Relaxed structures from a DFT study of TaCl5 adsorbed on a free monolayer of h-BN

They can include metastable forms and reference structures, such as a clean host or a free molecule. Learned potentials proposed many of the starting structures, and made any amorphous part.

A slab (B25Cl5N25Ta), relaxed in r2SCAN+rVV10 with the first atom held:
56
Lattice="12.5026 0 0 -6.2513 10.8276 0 0 0 21" pbc="T T F"
B 0 1.444 5.028
N 3.754 0.719 5.019
N 6.255 0.719 5.042
N 8.756 0.72 5.041
N 11.257 0.72 5.019
B 2.509 1.444 5.039
B 5.005 1.441 5.035
B 7.505 1.441 5.043
B 10.005 1.442 5.026
N 0.003 2.885 4.979
N 2.504 2.885 5.016
N 5.004 2.885 5.041
N 7.505 2.885 5.043
N 10.006 2.885 5.019
B -1.247 3.607 5.001
B 1.253 3.607 5.006
B 3.755 3.607 5.033
B 6.255 3.607 5.045
B 8.755 3.607 5.032
N -1.247 5.05 5.013
N 1.254 5.05 5.021
N 3.754 5.05 5.041
N 6.255 5.05 5.045
N 8.755 5.05 5.029
B -2.497 5.772 5.021
B 0.004 5.772 5.022
B 2.504 5.772 5.038
B 5.005 5.772 5.045
B 7.505 5.772 5.035
N -2.497 7.216 5.018
N 0.004 7.216 5.033
N 2.504 7.216 5.048
N 5.005 7.216 5.045
N 7.505 7.216 5.026
B -3.747 7.937 5.009
B -1.247 7.938 5.025
B 1.254 7.938 5.044
B 3.755 7.938 5.049
B 6.255 7.937 5.033
N -3.748 9.381 4.989
N -1.247 9.382 5.026
N 1.254 9.382 5.048
N 3.755 9.382 5.048
N 6.256 9.382 5.027
B -4.997 10.099 5.035
B -2.497 10.103 5.012
B 0.004 10.103 5.04
B 2.504 10.104 5.048
B 5.005 10.104 5.036
N 1.254 0.72 5.094
Cl 3.392 1.95 8.32
Cl 0.334 2.804 8.296
Cl -3.723 9.722 8.306
Cl 5.717 10.572 8.344
Ta 1.43 0.849 8.837
Cl 1.436 0.86 11.068

A slab (B25Cl5N25Ta), relaxed in r2SCAN+rVV10 with the first atom held:
56
Lattice="12.5026 0 0 -6.2513 10.8276 0 0 0 21" pbc="T T F"
B 0 1.444 5.028
N 1.249 0.722 5.043
N 3.75 0.722 5.044
N 6.25 0.722 5.011
N 8.752 0.723 5.033
N 11.252 0.721 5.01
B 2.5 1.444 5.046
B 5 1.444 5.03
B 7.499 1.444 5.016
B 10.004 1.444 5.009
N 0 2.887 5.024
N 2.5 2.887 5.047
N 5.001 2.887 5.037
N 7.501 2.887 5.01
N 10.002 2.887 5.012
B -1.25 3.61 5.026
B 1.25 3.609 5.042
B 3.75 3.609 5.046
B 6.25 3.609 5.03
B 8.751 3.61 5.013
N -1.251 5.053 5.04
N 3.75 5.053 5.049
N 6.251 5.053 5.038
N 8.751 5.053 5.018
B -2.501 5.774 5.037
B 0 5.775 5.05
B 5 5.774 5.045
B 7.501 5.775 5.034
N -2.501 7.218 5.05
N 2.5 7.218 5.047
N 5 7.218 5.041
N 7.501 7.218 5.045
B -3.751 7.94 5.049
B 1.25 7.94 5.049
B 3.75 7.94 5.033
B 6.251 7.94 5.042
N -1.251 9.384 5.049
N 1.25 9.384 5.041
N 3.75 9.383 5.01
N 6.25 9.384 5.037
B -5.002 10.106 5.045
B -2.501 10.106 5.049
B -0.001 10.106 5.036
B 2.5 10.104 5.029
B 5 10.105 5.02
N 1.25 5.053 5.051
B 2.5 5.775 5.051
N 0 7.218 5.053
B -1.251 7.94 5.053
N -3.751 9.384 5.051
Cl -1.037 2.215 8.327
Cl 8.671 3.712 8.331
Cl 3.716 10.252 8.328
Cl 7.169 0.919 8.363
Ta 9.321 1.568 8.877
Cl 9.34 1.57 11.107

A slab (B25Cl5N25Ta), relaxed in r2SCAN+rVV10 with the first atom held:
56
Lattice="12.5026 0 0 -6.2513 10.8276 0 0 0 21" pbc="T T F"
B 0 1.444 5.028
N 1.25 0.723 5.025
N 3.751 0.722 5.008
N 6.251 0.723 5.029
N 8.751 0.723 5.043
N 11.252 0.723 5.04
B 2.501 1.444 5.011
B 5 1.444 5.011
B 7.501 1.444 5.031
B 10.002 1.444 5.039
N 0 2.888 5.018
N 2.5 2.888 4.996
N 5.001 2.888 4.994
N 7.501 2.888 5.017
N 10.002 2.888 5.031
B -1.25 3.61 5.024
B 1.25 3.609 5.001
B 3.751 3.608 4.998
B 6.251 3.61 4.997
B 8.751 3.61 5.023
N -1.25 5.054 5.023
N 1.25 5.054 4.994
N 3.751 5.053 5.018
N 6.251 5.054 4.987
N 8.752 5.054 5.021
B -2.501 5.776 5.027
B 0 5.776 5.015
B 2.499 5.776 5.015
B 5.002 5.776 5.011
B 7.501 5.776 5.01
N -2.501 7.219 5.031
N 0 7.219 5.03
N 2.5 7.219 5.035
N 5.001 7.219 5.032
N 7.501 7.219 5.026
B -3.751 7.941 5.032
B -1.251 7.941 5.034
B 1.25 7.941 5.037
B 3.751 7.941 5.041
B 6.251 7.941 5.034
N -3.751 9.384 5.033
N -1.251 9.384 5.035
N 1.25 9.384 5.044
N 3.751 9.384 5.049
N 6.251 9.384 5.04
B -5.001 10.107 5.034
B -2.501 10.107 5.027
B 0 10.107 5.037
B 2.5 10.106 5.047
B 5.001 10.106 5.045
Cl 1.828 4.444 8.264
Cl 5.845 4.381 8.258
Cl 3.795 1.885 8.367
Ta 3.832 4.032 9.252
Cl 3.866 6.216 10.028
Cl 3.824 3.221 11.36

A slab (B25Cl5N25Ta), relaxed in r2SCAN+rVV10 with the first atom held:
56
Lattice="12.5026 0 0 -6.2513 10.8276 0 0 0 21" pbc="T T F"
B 0 1.444 5.028
N 1.251 0.723 5.029
N 3.751 0.722 5.01
N 6.252 0.722 5.013
N 8.752 0.722 5.028
N 11.253 0.722 5.04
B 2.501 1.444 5.005
B 5.002 1.444 5.01
B 7.502 1.444 5.021
B 10.003 1.444 5.027
N 0 2.888 4.997
N 2.501 2.887 4.983
N 5.002 2.888 5.011
N 7.502 2.888 5.022
N 10.002 2.887 5.006
B -1.251 3.609 4.997
B 1.25 3.608 4.987
B 3.751 3.609 5.001
B 6.252 3.609 5.02
B 8.753 3.609 5.016
N -1.25 5.053 4.98
N 1.25 5.053 4.993
N 3.751 5.053 5.013
N 6.252 5.053 5.026
N 8.752 5.053 5.016
B -2.5 5.775 5
B -0.001 5.775 4.974
B 2.501 5.775 5.005
B 5.002 5.775 5.026
B 7.502 5.775 5.026
N -2.5 7.219 5.002
N 0.001 7.219 4.961
N 2.501 7.218 5.01
N 5.001 7.219 5.034
N 7.502 7.219 5.031
B -3.75 7.94 5.021
B -1.25 7.94 4.985
B 1.251 7.941 4.991
B 3.751 7.941 5.028
B 6.252 7.94 5.038
N -3.75 9.384 5.024
N -1.25 9.384 5
N 1.251 9.384 5.008
N 3.751 9.384 5.035
N 6.252 9.384 5.044
B -5.001 10.106 5.035
B -2.5 10.106 5.012
B 0.001 10.106 5.005
B 2.501 10.106 5.025
B 5.001 10.106 5.043
Cl 1.456 2.779 8.247
Cl 0.006 6.514 8.256
Cl -1.627 3.732 8.392
Ta 0.384 4.51 9.253
Cl 2.425 5.3 10.018
Cl -0.355 4.219 11.368
